Relaxed structures: P63/mmc C(0001) on Cccm SrGa2Te4(110)

14 cells of C(0001) on 1 of SrGa2Te4(110), with [5-4-10] along [1-10]; the film is strained by +4.1% and +3.7% in the plane and +0.4% along its normal. The learned potential PET-MAD placed the film on the substrate, for up to three pairs of terminations. DFT then relaxed up to 6 Å on each side of the interface, with the rest of the substrate held and the rest of the film rigid, and the same atoms of each slab alone.

The interface (C112Ga16Sr8Te32), relaxed in r2SCAN+rVV10:
168
Lattice="6.7384 0 0 0 11.715 0 0 0 51.2" pbc="T T F"
Te 1.869 1.931 6.724
Te 3.309 6.073 7.651
Ga 0.718 0.594 8.397
Ga 1.041 5.938 8.591
Te 4.955 0.034 8.825
Sr 3.343 3.017 9.507
Te 6.688 3.875 9.698
Te 6.698 7.962 9.781
Sr 3.357 8.728 9.855
Te 1.812 0.013 10.71
Ga 5.89 5.867 11.259
Ga 5.971 11.713 11.286
Te 3.276 5.843 11.597
Te 5.017 2.04 12.658
Te 5.017 9.675 12.658
Te 6.737 5.857 13.736
Ga 4.105 0 14.064
Ga 4.097 5.857 14.077
Te 1.543 0 14.625
Sr 6.709 2.929 15.572
Te 3.339 3.817 15.572
Te 3.339 7.897 15.572
Sr 6.709 8.786 15.572
Te 5.136 0 16.518
Ga 2.574 0 17.079
Ga 2.582 5.857 17.066
Te 6.68 5.857 17.407
Te 1.662 2.04 18.485
Te 1.662 9.675 18.485
Te 3.383 5.857 19.563
Ga 0.751 0 19.891
Ga 0.743 5.857 19.904
Te 4.927 0 20.452
Sr 3.354 2.929 21.399
Te 6.723 3.817 21.399
Te 6.723 7.897 21.399
Sr 3.354 8.786 21.399
Te 1.781 0 22.345
Ga 5.958 0 22.906
Ga 5.966 5.857 22.893
Te 3.326 5.857 23.234
Te 5.046 2.04 24.312
Te 5.046 9.675 24.312
Te 0.037 5.865 25.38
Ga 4.103 0.006 25.703
Ga 4.147 5.844 25.732
Te 1.529 0 26.277
Sr 6.714 3 27.159
Te 3.372 3.782 27.264
Te 3.356 7.835 27.28
Sr 6.69 8.67 27.473
Te 5.103 11.688 28.173
Ga 2.3 5.804 28.484
Ga 2.606 11.083 28.586
Te 0.024 5.638 29.405
Te 1.512 9.672 30.235
C 4.969 0.093 33.722
C 2.083 0.649 33.722
C 0.637 0.929 33.72
C 4.49 1.487 33.722
C 3.045 1.767 33.721
C 0.158 2.324 33.714
C 5.453 2.602 33.712
C 2.566 3.162 33.715
C 1.122 3.438 33.713
C 4.974 3.997 33.704
C 3.53 4.278 33.707
C 0.643 4.833 33.712
C 5.937 5.114 33.71
C 3.047 5.671 33.71
C 1.603 5.952 33.712
C 5.454 6.508 33.714
C 4.01 6.786 33.716
C 1.121 7.346 33.718
C 6.414 7.625 33.716
C 3.526 8.179 33.726
C 2.082 8.464 33.734
C 5.934 9.019 33.723
C 4.488 9.297 33.724
C 1.603 9.858 33.746
C 0.159 10.133 33.736
C 4.008 10.691 33.724
C 2.565 10.972 33.732
C 6.414 11.526 33.727
C 3.526 0.365 37.128
C 2.081 0.644 37.126
C 5.93 1.199 37.127
C 4.487 1.483 37.125
C 1.598 2.037 37.126
C 0.154 2.315 37.125
C 4.005 2.877 37.127
C 2.56 3.153 37.126
C 6.413 3.71 37.127
C 4.969 3.991 37.125
C 2.08 4.547 37.126
C 0.636 4.827 37.125
C 4.486 5.385 37.124
C 3.041 5.665 37.125
C 0.153 6.221 37.125
C 5.448 6.502 37.127
C 2.56 7.059 37.125
C 1.116 7.336 37.129
C 4.967 7.896 37.128
C 3.523 8.175 37.129
C 0.637 8.73 37.127
C 5.931 9.011 37.128
C 3.042 9.569 37.127
C 1.598 9.848 37.13
C 5.449 10.405 37.127
C 4.004 10.684 37.129
C 1.119 11.242 37.128
C 6.413 11.52 37.128
C 5.012 0.063 40.51
C 2.124 0.621 40.509
C 0.68 0.9 40.51
C 4.53 1.458 40.509
C 3.087 1.737 40.51
C 0.199 2.295 40.509
C 5.493 2.573 40.51
C 2.605 3.132 40.509
C 1.161 3.41 40.51
C 5.012 3.969 40.509
C 3.568 4.247 40.51
C 0.68 4.805 40.509
C 5.975 5.084 40.51
C 3.087 5.642 40.509
C 1.643 5.92 40.51
C 5.493 6.479 40.509
C 4.049 6.757 40.51
C 1.161 7.316 40.509
C 6.456 7.594 40.51
C 3.568 8.152 40.509
C 2.124 8.431 40.51
C 5.974 8.989 40.509
C 4.531 9.268 40.51
C 1.643 9.826 40.509
C 0.199 10.105 40.51
C 4.049 10.663 40.509
C 2.605 10.941 40.51
C 6.456 11.5 40.509
C 3.544 0.354 44.146
C 2.1 0.633 44.145
C 5.95 1.19 44.146
C 4.506 1.47 44.145
C 1.619 2.027 44.146
C 0.174 2.306 44.145
C 4.025 2.864 44.146
C 2.581 3.143 44.145
C 6.432 3.701 44.146
C 4.987 3.98 44.145
C 2.1 4.537 44.146
C 0.656 4.817 44.145
C 4.506 5.374 44.146
C 3.062 5.653 44.145
C 0.175 6.211 44.146
C 5.469 6.49 44.145
C 2.581 7.048 44.146
C 1.137 7.327 44.145
C 4.988 7.885 44.146
C 3.544 8.164 44.145
C 0.656 8.721 44.146
C 5.95 9.001 44.145
C 3.062 9.558 44.146
C 1.618 9.837 44.145
C 5.469 10.395 44.146
C 4.025 10.674 44.145
C 1.137 11.232 44.146
C 6.431 11.511 44.145

The strained slab of P63/mmc C(0001) alone (C112), relaxed in r2SCAN+rVV10:
112
Lattice="6.7384 0 0 0 11.715 0 0 0 24" pbc="T T F"
C 5.027 0.085 7.013
C 2.141 0.644 7.014
C 0.697 0.924 7.018
C 4.546 1.478 7.014
C 3.103 1.761 7.017
C 0.215 2.317 7.017
C 5.508 2.593 7.019
C 2.621 3.155 7.015
C 1.176 3.435 7.014
C 5.03 3.988 7.012
C 3.585 4.271 7.014
C 0.695 4.83 7.013
C 5.988 5.109 7.02
C 3.103 5.666 7.015
C 1.658 5.946 7.017
C 5.509 6.504 7.016
C 4.064 6.784 7.017
C 1.179 7.341 7.014
C 6.472 7.62 7.015
C 3.583 8.178 7.012
C 2.139 8.46 7.017
C 5.991 9.013 7.017
C 4.548 9.291 7.019
C 1.657 9.853 7.016
C 0.214 10.129 7.015
C 4.066 10.684 7.015
C 2.623 10.966 7.021
C 6.472 11.523 7.011
C 3.536 0.393 10.408
C 2.091 0.676 10.41
C 5.944 1.229 10.402
C 4.499 1.509 10.406
C 1.613 2.072 10.404
C 0.167 2.345 10.41
C 4.019 2.903 10.405
C 2.576 3.188 10.407
C 6.427 3.74 10.41
C 4.982 4.018 10.412
C 2.091 4.58 10.405
C 0.647 4.86 10.406
C 4.5 5.412 10.405
C 3.056 5.695 10.41
C 0.167 6.253 10.403
C 5.461 6.53 10.406
C 2.575 7.089 10.409
C 1.131 7.367 10.41
C 4.978 7.923 10.406
C 3.536 8.206 10.405
C 0.648 8.761 10.404
C 5.942 9.038 10.409
C 3.053 9.599 10.401
C 1.609 9.878 10.405
C 5.462 10.433 10.406
C 4.017 10.713 10.41
C 1.131 11.273 10.409
C 6.424 11.549 10.406
C 5.024 0.095 13.78
C 2.135 0.654 13.78
C 0.692 0.932 13.78
C 4.542 1.49 13.78
C 3.098 1.769 13.78
C 0.21 2.327 13.78
C 5.505 2.606 13.78
C 2.617 3.164 13.78
C 1.173 3.442 13.78
C 5.023 4.001 13.78
C 3.579 4.279 13.78
C 0.691 4.838 13.78
C 5.986 5.116 13.78
C 3.098 5.674 13.78
C 1.654 5.953 13.78
C 5.505 6.511 13.78
C 4.061 6.79 13.78
C 1.173 7.348 13.78
C 6.467 7.626 13.78
C 3.579 8.185 13.78
C 2.136 8.463 13.78
C 5.986 9.022 13.78
C 4.542 9.3 13.78
C 1.654 9.858 13.78
C 0.21 10.137 13.78
C 4.061 10.695 13.78
C 2.617 10.973 13.78
C 6.467 11.532 13.78
C 3.555 0.386 17.417
C 2.111 0.665 17.416
C 5.962 1.223 17.417
C 4.518 1.502 17.416
C 1.63 2.059 17.417
C 0.186 2.338 17.416
C 4.037 2.896 17.417
C 2.592 3.175 17.416
C 6.443 3.733 17.417
C 4.999 4.012 17.416
C 2.111 4.57 17.417
C 0.667 4.849 17.416
C 4.518 5.407 17.417
C 3.074 5.686 17.416
C 0.186 6.243 17.417
C 5.48 6.523 17.416
C 2.593 7.08 17.417
C 1.149 7.359 17.416
C 4.999 7.917 17.417
C 3.555 8.196 17.416
C 0.667 8.754 17.417
C 5.962 9.033 17.416
C 3.074 9.59 17.417
C 1.63 9.87 17.416
C 5.481 10.427 17.417
C 4.036 10.706 17.416
C 1.149 11.264 17.417
C 6.443 11.543 17.416

The interface (C112Ga16Sr8Te32), relaxed in r2SCAN+rVV10:
168
Lattice="6.7384 0 0 0 11.715 0 0 0 51.2" pbc="T T F"
Te 3.03 3.853 6.652
Te 5.163 11.539 7.531
Sr 6.186 2.881 7.611
Ga 2.303 5.272 8.534
Te 6.57 5.973 8.788
Ga 3.248 11.635 9.067
Te 1.776 9.649 9.846
Te 1.751 1.942 9.903
Te 3.333 5.798 10.865
Ga 0.673 5.866 11.275
Ga 0.767 11.607 11.25
Te 4.946 11.703 11.808
Sr 3.324 2.929 12.776
Te 6.694 3.817 12.776
Te 6.694 7.897 12.776
Sr 3.324 8.786 12.776
Te 1.751 0 13.723
Ga 5.928 0 14.284
Ga 5.936 5.857 14.271
Te 3.296 5.857 14.612
Te 5.017 2.04 15.69
Te 5.017 9.675 15.69
Te 6.737 5.857 16.768
Ga 4.105 0 17.096
Ga 4.097 5.857 17.109
Te 1.543 0 17.657
Sr 6.709 2.929 18.603
Te 3.339 3.817 18.603
Te 3.339 7.897 18.603
Sr 6.709 8.786 18.603
Te 5.136 0 19.55
Ga 2.574 0 20.111
Ga 2.582 5.857 20.098
Te 6.68 5.857 20.439
Te 1.662 2.04 21.517
Te 1.662 9.675 21.517
Te 3.383 5.857 22.595
Ga 0.751 0 22.923
Ga 0.743 5.857 22.936
Te 4.927 0 23.484
Sr 3.354 2.929 24.43
Te 6.723 3.817 24.43
Te 6.723 7.897 24.43
Sr 3.354 8.786 24.43
Te 1.728 0.019 25.399
Ga 5.902 0.091 25.971
Ga 6.032 5.852 25.955
Te 3.365 5.894 26.307
Te 4.978 9.752 27.344
Te 4.903 2.035 27.403
Ga 3.505 0.033 28.28
Te 0.093 5.767 28.461
Ga 4.351 6.446 28.633
Te 1.6 0.124 29.832
Sr 0.323 8.837 29.873
Te 3.568 7.885 30.471
C 6.086 0.067 33.828
C 3.202 0.624 33.827
C 1.757 0.901 33.825
C 5.609 1.461 33.83
C 4.164 1.74 33.825
C 1.278 2.295 33.822
C 6.572 2.576 33.825
C 3.679 3.133 33.826
C 2.236 3.414 33.827
C 6.088 3.969 33.832
C 4.644 4.248 33.835
C 1.758 4.81 33.837
C 0.313 5.084 33.837
C 6.568 6.477 33.849
C 0.793 7.593 33.844
C 0.317 8.992 33.837
C 5.608 9.269 33.849
C 1.28 10.111 33.832
C 5.125 10.664 33.839
C 3.683 10.947 33.837
C 0.792 11.503 33.824
C 4.169 5.644 33.852
C 2.725 5.923 33.858
C 5.126 6.763 33.858
C 2.237 7.314 33.864
C 4.643 8.156 33.877
C 3.198 8.432 33.879
C 2.724 9.828 33.85
C 6.114 0.064 37.249
C 4.669 0.344 37.248
C 2.261 3.412 37.249
C 0.816 3.69 37.249
C 3.226 4.526 37.248
C 0.335 5.084 37.244
C 5.63 5.365 37.248
C 2.742 5.918 37.245
C 1.299 6.199 37.246
C 5.148 6.758 37.246
C 3.703 7.036 37.248
C 0.815 7.592 37.245
C 6.11 7.875 37.246
C 3.221 8.429 37.246
C 1.777 8.709 37.246
C 5.628 9.269 37.244
C 4.184 9.546 37.243
C 1.297 10.104 37.246
C 6.592 10.384 37.242
C 3.707 10.942 37.245
C 2.263 11.217 37.244
C 1.784 0.897 37.252
C 0.339 1.18 37.252
C 4.185 1.737 37.254
C 2.742 2.017 37.253
C 6.594 2.573 37.253
C 5.15 2.851 37.256
C 4.67 4.246 37.251
C 6.066 0.082 40.621
C 3.178 0.64 40.622
C 1.734 0.919 40.621
C 5.584 1.477 40.622
C 4.141 1.755 40.621
C 1.253 2.314 40.622
C 6.547 2.592 40.621
C 3.659 3.151 40.622
C 2.215 3.429 40.621
C 6.066 3.987 40.622
C 4.622 4.266 40.621
C 1.734 4.824 40.622
C 0.29 5.103 40.621
C 4.141 5.661 40.622
C 2.697 5.939 40.621
C 6.547 6.498 40.622
C 5.103 6.776 40.621
C 2.215 7.335 40.622
C 0.771 7.613 40.621
C 4.622 8.171 40.622
C 3.178 8.45 40.621
C 0.29 9.008 40.622
C 5.585 9.287 40.621
C 2.697 9.845 40.622
C 1.253 10.123 40.621
C 5.103 10.682 40.622
C 3.659 10.96 40.621
C 0.771 11.518 40.622
C 6.09 0.071 44.257
C 4.646 0.35 44.258
C 1.758 0.907 44.257
C 0.314 1.187 44.258
C 4.165 1.744 44.257
C 2.721 2.023 44.258
C 6.572 2.581 44.257
C 5.127 2.86 44.258
C 2.24 3.418 44.257
C 0.796 3.697 44.258
C 4.646 4.255 44.257
C 3.202 4.534 44.258
C 0.314 5.091 44.257
C 5.609 5.37 44.258
C 2.721 5.928 44.257
C 1.277 6.207 44.258
C 5.128 6.765 44.257
C 3.683 7.044 44.258
C 0.796 7.602 44.257
C 6.09 7.881 44.258
C 3.202 8.438 44.257
C 1.758 8.718 44.258
C 5.609 9.275 44.257
C 4.165 9.554 44.258
C 1.277 10.112 44.257
C 6.571 10.391 44.258
C 3.684 10.949 44.257
C 2.24 11.228 44.258
